Relaxed structures: Pnnm RuSb2(110) on Fd-3m Si(110)

3 cells of RuSb2(110) on 4 of Si(110), with [001] along [1-1-1]; the film is strained by −1.1% and −2.1% in the plane and +0.7% along its normal. The learned potential PET-MAD placed the film on the substrate, for up to three pairs of terminations. DFT then relaxed up to 6 Å on each side of the interface, with the rest of the substrate held and the rest of the film rigid, and the same atoms of each slab alone.

The interface (8 H, 30 Ru, 60 Sb and 96 Si atoms), relaxed in r2SCAN+rVV10:
194
Lattice="7.6806 5.431 0 -7.6806 5.431 0 0 0 60.48" pbc="T T F"
H 0.008 2.223 7.594
H -5.749 4.58 7.594
H -1.909 4.58 7.594
H 1.932 4.58 7.594
H 5.772 4.58 7.594
H -3.832 7.654 7.594
H 0.008 7.654 7.594
H 3.848 7.654 7.594
Si 0.008 1.355 8.81
Si -5.753 5.451 8.809
Si -1.913 5.451 8.809
Si 1.927 5.451 8.809
Si 5.768 5.451 8.809
Si -3.832 6.786 8.81
Si 0.008 6.786 8.81
Si 3.849 6.786 8.81
Si -3.834 2.723 10.71
Si 0.006 2.723 10.71
Si 3.846 2.723 10.71
Si -5.754 4.077 10.708
Si -1.914 4.077 10.708
Si 1.927 4.077 10.708
Si 5.767 4.077 10.708
Si 0.006 8.154 10.71
Si 0.004 1.359 12.622
Si -5.758 5.435 12.624
Si -1.918 5.435 12.624
Si 1.922 5.435 12.624
Si 5.763 5.435 12.624
Si -3.836 6.79 12.622
Si 0.004 6.79 12.622
Si 3.844 6.79 12.622
Si -3.84 2.716 14.537
Si 0 2.716 14.537
Si 3.84 2.715 14.537
Si -5.76 4.073 14.537
Si -1.92 4.073 14.537
Si 1.92 4.073 14.537
Si 5.76 4.073 14.537
Si 0 8.146 14.537
Si 0 1.358 16.457
Si -5.76 5.431 16.457
Si -1.92 5.431 16.457
Si 1.92 5.431 16.457
Si 5.76 5.431 16.457
Si -3.84 6.789 16.457
Si 0 6.789 16.457
Si 3.84 6.789 16.457
Si -3.84 2.715 18.377
Si 0 2.716 18.377
Si 3.84 2.716 18.377
Si -5.76 4.073 18.377
Si -1.92 4.073 18.377
Si 1.92 4.073 18.377
Si 5.76 4.073 18.377
Si 0 8.146 18.377
Si 0 1.358 20.297
Si -5.76 5.431 20.297
Si -1.92 5.431 20.297
Si 1.92 5.431 20.297
Si 5.76 5.431 20.297
Si -3.84 6.789 20.297
Si 0 6.789 20.297
Si 3.84 6.789 20.297
Si -3.84 2.715 22.218
Si 0 2.716 22.218
Si 3.84 2.715 22.218
Si -5.76 4.073 22.218
Si -1.92 4.073 22.218
Si 1.92 4.073 22.218
Si 5.76 4.073 22.218
Si 0 8.146 22.218
Si 0 1.358 24.138
Si -5.76 5.431 24.138
Si -1.92 5.431 24.138
Si 1.92 5.431 24.138
Si 5.76 5.431 24.138
Si -3.84 6.789 24.138
Si 0 6.789 24.138
Si 3.84 6.789 24.138
Si -0.009 2.791 25.951
Si 1.94 4.09 26.046
Si -3.823 8.145 26.026
Si -1.923 9.475 25.987
Si -3.85 2.725 26.135
Si -1.921 4.107 26.148
Si -0.021 8.075 26.148
Si 1.888 9.472 26.055
Si -0.078 1.376 27.753
Si 5.655 5.534 27.763
Si -3.751 6.661 27.834
Si -5.775 5.533 27.856
Si 1.964 5.446 27.976
Si -0.013 6.725 28.181
Si 3.781 6.907 28.174
Si -1.92 5.254 28.285
Si 2.037 3.675 29.495
Si -1.918 9.469 29.484
Si -0.17 2.808 29.567
Si -3.602 7.88 29.771
Si -5.718 4.497 29.933
Si 0.132 8.436 29.875
Si -2.03 3.991 30.521
Si 3.771 7.892 30.489
Sb 0.378 0.967 31.217
Sb 4.92 5.498 31.4
Sb 1.849 4.231 31.942
Sb -2.374 7.149 32.244
Sb -4.736 5.233 32.445
Sb 0.322 8.666 32.489
Ru -2.279 4.648 32.982
Ru 2.857 8.191 33.186
Ru 1.593 1.907 33.304
Ru 4.115 3.816 33.32
Ru 6.734 5.46 33.28
Ru 0.39 6.218 33.331
Sb -2.391 2.122 33.983
Sb -0.01 3.82 34.162
Sb 2.75 5.824 34.238
Sb 0.654 0.511 35.329
Sb 3.216 2.335 35.331
Sb 5.765 4.124 35.339
Sb -2.852 5.428 35.634
Sb -0.296 7.203 35.667
Sb 2.274 9.041 35.66
Sb -2.381 2.041 36.956
Sb 0.179 3.851 36.956
Sb 2.739 5.662 36.956
Ru 0.03 1.355 37.758
Ru 2.59 3.165 37.758
Ru -3.812 4.072 37.76
Ru 5.15 4.975 37.758
Ru -1.252 5.882 37.76
Ru 1.309 7.692 37.76
Sb -5.242 6.102 38.562
Sb -2.682 7.912 38.562
Sb -0.121 9.722 38.562
Sb -2.218 4.521 39.823
Sb 0.342 6.332 39.823
Sb 2.902 8.142 39.823
Sb -0.578 2.23 40.176
Sb 1.982 4.041 40.176
Sb 4.542 5.851 40.176
Sb -5.238 6.081 41.439
Sb -2.678 7.892 41.439
Sb -0.118 9.702 41.439
Ru 1.012 2.681 42.243
Ru 3.572 4.492 42.243
Ru -2.828 5.395 42.24
Ru 6.132 6.302 42.243
Ru -0.267 7.206 42.24
Ru 2.293 9.016 42.24
Sb -2.978 2.901 43.045
Sb -0.418 4.712 43.045
Sb 2.142 6.522 43.045
Sb 0.045 1.321 44.306
Sb 2.605 3.131 44.306
Sb 5.165 4.941 44.306
Sb -5.995 4.461 44.659
Sb -3.435 6.271 44.659
Sb -0.875 8.081 44.659
Sb -2.975 2.881 45.922
Sb -0.415 4.691 45.922
Sb 2.145 6.501 45.922
Ru -0.564 2.195 46.723
Ru 1.996 4.005 46.723
Ru -4.406 4.911 46.726
Ru 4.556 5.815 46.723
Ru -1.846 6.722 46.726
Ru 0.715 8.532 46.726
Sb 1.845 1.511 47.528
Sb 4.405 3.321 47.528
Sb 6.965 5.131 47.528
Sb -2.78 5.335 48.803
Sb -0.22 7.145 48.803
Sb 2.34 8.955 48.803
Sb -1.145 3.021 49.194
Sb 1.415 4.831 49.194
Sb 3.975 6.642 49.194
Sb 1.904 1.427 50.338
Sb 4.464 3.238 50.338
Sb 7.024 5.048 50.338
Ru -5.955 4.39 51.185
Ru -3.394 6.2 51.185
Ru -0.834 8.01 51.185
Ru -2.093 1.644 51.267
Ru 0.467 3.454 51.267
Ru 3.027 5.265 51.267
Sb -3.541 3.696 51.987
Sb -0.981 5.506 51.987
Sb 1.579 7.317 51.987
Sb 0.036 1.354 52.915
Sb 2.596 3.164 52.915
Sb 5.157 4.975 52.915

The strained slab of Pnnm RuSb2(110) alone (30 Ru and 60 Sb atoms), relaxed in r2SCAN+rVV10:
90
Lattice="7.6806 5.431 0 -7.6806 5.431 0 0 0 35.84" pbc="T T F"
Sb 5.436 4.298 6.997
Sb -0.745 2.201 7.589
Sb 2.113 4.169 7.584
Sb -4.7 5.367 8.389
Sb 0.446 8.914 8.407
Sb -2.073 7.105 8.474
Ru 1.506 1.987 9.112
Ru -2.333 4.544 9.188
Ru 6.649 5.491 9.156
Ru 0.357 6.435 9.249
Ru 4.104 3.668 9.261
Ru 2.808 8.335 9.311
Sb -2.506 2.081 10.025
Sb 2.736 5.783 10.04
Sb 0.082 3.98 10.059
Sb 0.568 0.57 11.194
Sb 3.124 2.318 11.241
Sb 5.723 4.157 11.252
Sb -2.891 5.437 11.6
Sb -0.315 7.265 11.62
Sb 2.198 9.131 11.648
Sb -2.405 2.05 12.882
Sb 0.155 3.86 12.882
Sb 2.715 5.671 12.882
Ru 0.006 1.364 13.684
Ru 2.566 3.174 13.684
Ru -3.836 4.081 13.687
Ru 5.126 4.984 13.684
Ru -1.275 5.891 13.687
Ru 1.285 7.701 13.687
Sb -5.266 6.111 14.488
Sb -2.705 7.921 14.488
Sb -0.145 9.732 14.488
Sb -2.242 4.53 15.749
Sb 0.318 6.341 15.749
Sb 2.878 8.151 15.749
Sb -0.602 2.239 16.102
Sb 1.958 4.05 16.102
Sb 4.518 5.86 16.102
Sb -5.262 6.09 17.365
Sb -2.702 7.901 17.365
Sb -0.142 9.711 17.365
Ru 0.988 2.69 18.169
Ru 3.548 4.501 18.169
Ru -2.852 5.404 18.166
Ru 6.108 6.311 18.169
Ru -0.291 7.215 18.166
Ru 2.269 9.025 18.166
Sb -3.002 2.91 18.971
Sb -0.442 4.721 18.971
Sb 2.118 6.531 18.971
Sb 0.021 1.33 20.232
Sb 2.581 3.14 20.232
Sb 5.141 4.95 20.232
Sb -6.019 4.47 20.585
Sb -3.459 6.28 20.585
Sb -0.899 8.09 20.585
Sb -2.999 2.89 21.848
Sb -0.439 4.7 21.848
Sb 2.121 6.511 21.848
Ru -0.588 2.204 22.649
Ru 1.972 4.014 22.649
Ru 4.532 5.824 22.649
Ru -4.43 4.92 22.652
Ru -1.869 6.731 22.652
Ru 0.691 8.541 22.652
Sb 1.821 1.52 23.454
Sb 4.381 3.33 23.454
Sb 6.941 5.141 23.454
Sb -2.804 5.344 24.729
Sb -0.244 7.154 24.729
Sb 2.316 8.964 24.729
Sb -1.169 3.03 25.12
Sb 1.391 4.84 25.12
Sb 3.951 6.651 25.12
Sb 1.88 1.437 26.264
Sb 4.44 3.247 26.264
Sb 7.001 5.057 26.264
Ru -5.978 4.399 27.111
Ru -3.418 6.209 27.111
Ru -0.858 8.019 27.111
Ru -2.117 1.653 27.193
Ru 0.443 3.464 27.193
Ru 3.003 5.274 27.193
Sb -3.565 3.705 27.913
Sb -1.005 5.515 27.913
Sb 1.555 7.326 27.913
Sb 0.012 1.363 28.841
Sb 2.572 3.173 28.841
Sb 5.133 4.984 28.841
